Relaxed surfaces of MnSnO3 (R-3)

Miller indices refer to the conventional cell with roughly a = 5.4 Å, c = 14.5 Å. A slab's termination, or an adsorbate's site, needn't be the most stable one. Unless it was free, the lattice is the bulk crystal's, which may come from another functional.

A (01-12) slab with OH added as an adsorbate (1 H, 4 Mn, 13 O and 4 Sn atoms, net moment 1 μB), relaxed in r2SCAN+U with the first 6 atoms held:
22
Lattice="5.3706 0 0 0 5.751 0 0 0 20.6807" pbc="T T F"
O 4.686 4.072 5.97
O 3.694 1.195 6.107
Mn 2.908 4.937 6.336
Sn 5.343 2.283 6.478
O 1.139 0.674 6.965
O 1.714 3.332 7.052
Sn 2.721 1.747 7.89
Mn 0.017 4.873 7.886
O 4.535 2.572 8.354
O 3.41 5.554 8.416
O 1.999 1.693 9.826
O 0.827 4.656 9.768
Mn 5.321 2.263 10.252
Sn 2.644 5.411 10.292
O 3.69 3.809 11.024
O 4.211 0.728 11.196
Sn 0.015 4.867 11.672
Mn 2.486 2.22 11.838
O 1.661 0.186 12.044
O 0.746 3.053 12.063
O 3.062 2.466 13.513
H 2.308 2.629 14.092

A (01-12) slab with OH added as an adsorbate (1 H, 4 Mn, 13 O and 4 Sn atoms, net moment 1 μB), relaxed in r2SCAN+U with the first 6 atoms held:
22
Lattice="5.3706 0 0 0 5.751 0 0 0 20.6807" pbc="T T F"
O 4.686 4.072 5.97
O 3.694 1.195 6.107
Mn 2.908 4.937 6.336
Sn 5.343 2.283 6.478
O 1.139 0.674 6.965
O 1.714 3.332 7.052
Sn 2.72 1.747 7.89
Mn 0.016 4.872 7.886
O 4.534 2.575 8.354
O 3.41 5.556 8.418
O 1.999 1.695 9.828
O 0.824 4.663 9.766
Mn 5.32 2.257 10.25
Sn 2.64 5.415 10.293
O 3.693 3.816 11.022
O 4.202 0.736 11.204
Sn 0.011 4.866 11.67
Mn 2.489 2.224 11.841
O 1.654 0.183 12.045
O 0.753 3.056 12.057
O 3.059 2.492 13.517
H 2.316 2.749 14.076

A (01-12) slab with O added as an adsorbate (4 Mn, 13 O and 4 Sn atoms), relaxed in r2SCAN+U with the first 6 atoms held:
21
Lattice="5.3706 0 0 0 5.751 0 0 0 20.6807" pbc="T T F"
O 4.686 4.072 5.97
O 3.694 1.195 6.107
Mn 2.908 4.937 6.336
Sn 5.343 2.283 6.478
O 1.139 0.674 6.965
O 1.714 3.332 7.052
Sn 2.723 1.744 7.879
Mn 0.039 4.864 7.929
O 4.529 2.597 8.346
O 3.434 5.548 8.431
O 1.963 1.677 9.762
O 0.833 4.616 9.887
Mn 0.021 2.425 10.216
Sn 2.66 5.452 10.305
O 3.755 3.902 11.083
O 4.255 0.862 11.201
Sn 0.021 5.035 11.809
Mn 2.703 2.226 11.895
O 1.761 0.237 12.075
O 0.849 3.018 12.17
O 0.105 3.71 13.322

A (01-12) slab with O2H added as an adsorbate (1 H, 4 Mn, 14 O and 4 Sn atoms, net moment 1 μB), relaxed in r2SCAN+U with the first 6 atoms held:
23
Lattice="5.3706 0 0 0 5.751 0 0 0 20.6807" pbc="T T F"
O 4.686 4.072 5.97
O 3.694 1.195 6.107
Mn 2.908 4.937 6.336
Sn 5.343 2.283 6.478
O 1.139 0.674 6.965
O 1.714 3.332 7.052
Sn 2.721 1.745 7.887
Mn 0.02 4.872 7.891
O 4.532 2.58 8.355
O 3.417 5.552 8.42
O 1.989 1.686 9.813
O 0.829 4.67 9.778
Mn 5.32 2.275 10.252
Sn 2.646 5.428 10.298
O 3.663 3.826 11.073
O 4.223 0.729 11.189
Sn 0.021 4.876 11.677
Mn 2.476 2.245 11.846
O 1.67 0.198 12.078
O 0.713 3.067 12.069
O 3.144 2.389 13.572
H 2.23 0.964 14.35
O 2.221 1.926 14.505

A (01-12) slab with O2H added as an adsorbate (1 H, 4 Mn, 14 O and 4 Sn atoms, net moment 1 μB), relaxed in r2SCAN+U with the first 6 atoms held:
23
Lattice="5.3706 0 0 0 5.751 0 0 0 20.6807" pbc="T T F"
O 4.686 4.072 5.97
O 3.694 1.195 6.107
Mn 2.908 4.937 6.336
Sn 5.343 2.283 6.478
O 1.139 0.674 6.965
O 1.714 3.332 7.052
Sn 2.72 1.747 7.883
Mn 0.01 4.867 7.92
O 4.539 2.568 8.343
O 3.4 5.573 8.417
O 0.804 4.722 9.814
O 2.005 1.691 9.858
Mn 5.3 2.197 10.228
Sn 2.626 5.44 10.297
O 3.718 3.772 10.812
O 4.203 0.7 11.24
Mn 2.552 2.437 11.753
Sn 5.335 4.796 11.768
O 0.726 2.959 12.016
O 1.726 5.728 12.177
H 2.865 5.019 13.061
O 3.196 3.134 13.375
O 3.688 4.47 13.362

A (01-12) slab with O2H added as an adsorbate (1 H, 4 Mn, 14 O and 4 Sn atoms, net moment 1 μB), relaxed in r2SCAN+U with the first 6 atoms held:
23
Lattice="5.3706 0 0 0 5.751 0 0 0 20.6807" pbc="T T F"
O 4.686 4.072 5.97
O 3.694 1.195 6.107
Mn 2.908 4.937 6.336
Sn 5.343 2.283 6.478
O 1.139 0.674 6.965
O 1.714 3.332 7.052
Sn 2.724 1.747 7.882
Mn 0.031 4.866 7.909
O 4.534 2.587 8.354
O 3.42 5.545 8.417
O 1.974 1.683 9.783
O 0.844 4.605 9.831
Mn 0.003 2.348 10.244
Sn 2.652 5.454 10.295
O 4.25 0.776 11.142
O 3.683 3.867 11.092
Sn 0.023 4.932 11.717
Mn 2.564 2.241 11.937
O 1.682 0.261 12.058
O 0.712 3.123 12.225
H 5.223 2.335 13.273
O 3.383 2.499 13.653
O 4.534 1.781 13.796

A (01-12) slab (4 Mn, 12 O and 4 Sn atoms), relaxed in r2SCAN+U with the first 6 atoms held:
20
Lattice="5.3706 0 0 0 5.751 0 0 0 20.6807" pbc="T T F"
O 4.686 4.072 5.97
O 3.694 1.195 6.107
Mn 2.908 4.937 6.336
Sn 5.343 2.283 6.478
O 1.139 0.674 6.965
O 1.714 3.332 7.052
Sn 2.723 1.746 7.877
Mn 0.032 4.87 7.907
O 4.531 2.586 8.362
O 3.431 5.55 8.433
O 1.941 1.672 9.751
O 0.841 4.636 9.822
Mn 5.34 2.352 10.278
Sn 2.649 5.476 10.309
O 3.658 3.89 11.133
O 4.233 0.796 11.221
Sn 0.03 4.938 11.707
Mn 2.466 2.285 11.85
O 1.679 0.276 12.079
O 0.687 3.149 12.213
